Trigonal Cr5W4 from first principles

This crystal was modelled from V5W4 (P-3m1; itself a constructed crystal) by replacing V by Cr.

VASP relaxed the cell in r2SCAN, with PBE PAW potentials (Cr, W_sv), a 500 eV cutoff, Gaussian smearing of 0.1 eV. That geometry also served for RPA@r2SCAN (VASP). A copy was also relaxed with PBEsol (GPAW).

Computing times, on virtual CPUs of a shared Intel Xeon server
Method | k-points | One run
r2SCAN (VASP) | 8×8×4 | not given
PBEsol (GPAW) | 8×8×4 | 3.4 min on 2 CPUs
OFR2 (VASP) | 8×8×4 | not given
RPA@r2SCAN (VASP) | n/a | not given
One run is the wall time to compute the 9-atom cell from scratch, at fixed geometry with those k-points, plus any analysis of its bands, orbitals and charges, which differs between methods. The RPA's time for a cell covers about twenty starts of its program, on the primitive cell and several k-meshes, which count as one run.

The properties listed below are for a state with no moment on Cr. The RPA's numerical error is about 5 meV per atom in a crystal with a clear gap and 15 in one without, or at times three times that, so it doesn't resolve smaller differences. Its formation energies count from magnetic elements whose own energies can be 0.1 to 0.2 eV per atom off. The density of states is a broadened average over interpolated bands, and can be 20% or more from the value at the Fermi level itself.

The crystal is trigonal (P-3m1). Its primitive cell in POSCAR format:
Cr5W4
1.0
4.2375 0 0
-2.1188 3.6698 0
0 0 7.7775
Cr W
5 4
Direct
0 0 0
0.3333 0.6667 0.2261
0.6667 0.3333 0.7739
0.3333 0.6667 0.5504
0.6667 0.3333 0.4496
0 0 0.332
0 0 0.668
0.3333 0.6667 0.8873
0.6667 0.3333 0.1127

Formation energy (eV/atom): r2SCAN gives 0.212, RPA@r2SCAN gives 0.083
Volume per atom (Å³): r2SCAN gives 13.44, PBEsol gives 13.26
Density of states at E_F (states/eV per atom): r2SCAN gives 0.58, PBEsol gives 0.64

It has no band gap in r2SCAN, and the states at the Fermi level are mainly Cr d and W d.

At 0 K, the machine-learned potential PET-OMat-S finds no imaginary vibration in a supercell of 36 atoms. In r2SCAN it is unstable against its elements.